Relaxed structures: MgZn3W4O16

One point defect at a time was put into MgZn3W4O16: O vacancy (site 1 of 8); Zn-on-W antisite (site 1 of 3); Mg interstitial. The perfect cell has 24 atoms. Its lattice was held, and the atoms relaxed.

MgZn3W4O16 (P2), relaxed in PBEsol:
{"group": "P2", "cell": {"a": 6.749, "b": 5.706, "c": 6.81, "beta": 92.85}, "sites": [["Mg", "1a", 0, 0.0004, 0], ["O", "2e", 0.0454, 0.7091, 0.1966], ["O", "2e", 0.0499, 0.2255, 0.2349], ["O", "2e", 0.2006, 0.4382, 0.5168], ["O", "2e", 0.2052, 0.9553, 0.5525], ["O", "2e", 0.2958, 0.955, 0.9475], ["O", "2e", 0.2987, 0.4371, 0.9843], ["O", "2e", 0.4508, 0.2256, 0.266], ["O", "2e", 0.4544, 0.7067, 0.3026], ["W", "1b", 0, 0.1498, 0.5], ["W", "1c", 0.5, 0.1493, 0], ["W", "2e", 0.2491, 0.5124, 0.2506], ["Zn", "1d", 0.5, 0.0093, 0.5], ["Zn", "2e", 0.2511, 0.6527, 0.7502]]}

A neutral O vacancy (site 1 of 8) in MgZn3W4O16 (P2), 24-atom cell, spin-polarized, relaxed in r2SCAN:
23
Lattice="0 -5.7144 0 -6.7559 0 -0.0089 0.346 0 -6.8072" pbc="T T T"
O -1.653 -3.217 -6.695
O -1.659 -0.25 -6.443
O -6.152 -4.438 -5.236
W -4.648 -2.879 -5.076
Zn -1.478 -1.968 -5.099
O -3.455 -4.464 -5.022
O -3.485 -1.576 -4.724
O -1.162 -0.255 -3.799
O -1.199 -3.161 -3.516
Zn -3.192 -5.695 -3.406
W -6.557 -4.826 -3.434
O -5.282 -3.237 -3.246
O -5.247 -0.281 -3.058
O -2.964 -1.674 -2.032
O -2.953 -4.454 -1.832
W -1.579 -2.756 -1.685
Zn -4.994 -2.022 -1.7
O -0.282 -4.393 -1.621
O -0.25 -1.631 -1.248
O -4.783 -0.307 -0.327
O -4.675 -3.273 -0.158
Mg -0.038 -5.574 -0.077
W -3.409 -4.903 -0.074

A neutral O vacancy (site 1 of 8) in MgZn3W4O16 (P2), 24-atom cell, spin-polarized, relaxed in PBEsol:
23
Lattice="0 -5.7063 0 -6.7485 0 -0.0079 0.3467 0 -6.8011" pbc="T T T"
O -1.658 -3.22 -6.691
O -1.65 -0.252 -6.439
O -6.135 -4.414 -5.227
W -4.634 -2.914 -5.052
Zn -1.462 -1.957 -5.106
O -3.438 -4.45 -5.012
O -3.487 -1.585 -4.719
O -1.171 -0.262 -3.805
O -1.188 -3.161 -3.523
W 0.174 -4.811 -3.416
Zn -3.203 -0.004 -3.401
O -5.276 -3.213 -3.246
O -5.242 -0.27 -3.051
O -2.97 -1.668 -2.037
O -2.949 -4.442 -1.855
W -1.584 -2.761 -1.688
Zn -4.993 -1.994 -1.685
O -0.279 -4.383 -1.609
O -0.248 -1.635 -1.241
O -4.778 -0.306 -0.328
Mg -0.029 -5.58 -0.065
W -3.392 -4.89 -0.09
O -4.663 -3.26 -0.142

A neutral Zn-on-W antisite (site 1 of 3) in MgZn3W4O16 (P2), 24-atom cell, spin-polarized, relaxed in r2SCAN:
24
Lattice="0 -5.7144 0 -6.7559 0 -0.0089 0.346 0 -6.8072" pbc="T T T"
O -1.672 -3.213 -6.666
O -1.67 -0.268 -6.408
O -6.2 -1.623 -5.472
O -6.089 -4.395 -5.28
W -4.906 -2.819 -5.171
Zn -1.495 -1.984 -5.077
O -3.444 -4.437 -5.036
O -3.5 -1.734 -4.755
O -1.287 -0.312 -3.805
O -1.22 -3.206 -3.508
Zn -3.205 -5.601 -3.408
Zn 0.173 -4.707 -3.404
O -5.19 -3.206 -3.308
O -5.123 -0.312 -3.011
O -2.91 -1.734 -2.061
O -2.966 -4.437 -1.78
Zn -4.915 -1.984 -1.739
W -1.504 -2.819 -1.645
O -0.321 -4.395 -1.536
O -0.21 -1.623 -1.344
O -4.74 -0.268 -0.409
O -4.738 -3.213 -0.151
W -3.378 -4.885 -0.004
Mg 0 -0.002 0

A neutral Zn-on-W antisite (site 1 of 3) in MgZn3W4O16 (P2), 24-atom cell, spin-polarized, relaxed in PBEsol:
24
Lattice="0 -5.7063 0 -6.7485 0 -0.0079 0.3467 0 -6.8011" pbc="T T T"
O -1.678 -3.192 -6.691
O -1.67 -0.234 -6.414
O -6.215 -1.641 -5.459
O -6.048 -4.421 -5.277
W -4.909 -2.818 -5.07
Zn -1.487 -1.938 -5.108
O -3.444 -4.416 -5.001
O -3.475 -1.708 -4.778
O -1.334 -0.343 -3.764
O -1.217 -3.187 -3.545
Zn -3.201 -5.66 -3.404
Zn 0.173 -4.801 -3.401
O -5.185 -3.187 -3.264
O -5.067 -0.343 -3.045
O -2.927 -1.708 -2.031
O -2.958 -4.416 -1.808
W -1.493 -2.818 -1.739
Zn -4.915 -1.938 -1.701
O -0.354 -4.421 -1.532
O -0.187 -1.641 -1.35
O -4.732 -0.234 -0.395
O -4.724 -3.192 -0.118
W -3.374 -4.822 -0.004
Mg 0 -0.011 0

A neutral Mg interstitial in MgZn3W4O16 (P2), 24-atom cell, spin-polarized, relaxed in PBEsol (doubtful):
25
Lattice="0 -5.7063 0 -6.7485 0 -0.0079 0.3467 0 -6.8011" pbc="T T T"
Mg -6.392 -0.098 -6.792
O -1.625 -3.301 -6.659
W -2.825 -4.869 -6.62
O -1.591 -0.412 -6.413
O -6.164 -1.645 -5.441
O -6.171 -4.399 -5.303
W -4.811 -2.804 -5.107
Zn -1.429 -2.051 -5.107
O -3.436 -4.395 -4.908
O -3.437 -1.665 -4.786
O -1.27 -0.428 -3.784
W -0.036 -4.875 -3.585
O -1.23 -3.302 -3.551
Zn -3.228 -0.098 -3.438
O -5.249 -3.142 -3.279
O -5.216 -0.104 -3.05
O -2.979 -1.692 -2.059
O -2.957 -4.452 -1.756
Mg -4.961 -4.286 -1.719
W -1.588 -2.818 -1.708
Zn -4.964 -1.642 -1.691
O -0.228 -4.452 -1.642
O -0.22 -1.68 -1.327
O -4.743 -0.084 -0.347
O -4.705 -3.144 -0.139

A neutral Mg interstitial in MgZn3W4O16 (P2), 24-atom cell, spin-polarized, relaxed in r2SCAN (second run):
25
Lattice="0 -5.7144 0 -6.7561 0 -0.0091 0.3459 0 -6.8063" pbc="T T T"
W -2.779 -4.9 -6.67
O -1.612 -3.282 -6.689
Mg -6.349 -0.082 -6.742
O -1.558 -0.416 -6.415
O -6.164 -1.667 -5.437
O -6.16 -4.404 -5.28
W -4.822 -2.842 -5.112
Zn -1.436 -2.067 -5.112
O -3.448 -4.391 -4.945
O -3.452 -1.689 -4.798
O -1.313 -0.431 -3.778
W -0.09 -4.909 -3.545
O -1.233 -3.272 -3.529
Zn -3.3 -0.068 -3.528
O -5.236 -3.133 -3.265
O -5.22 -0.109 -3.044
O -2.964 -1.705 -2.041
O -2.958 -4.45 -1.79
Mg -4.971 -4.313 -1.718
W -1.59 -2.793 -1.707
Zn -4.968 -1.635 -1.695
O -0.232 -4.455 -1.608
O -0.234 -1.684 -1.334
O -4.747 -0.092 -0.359
O -4.724 -3.136 -0.156
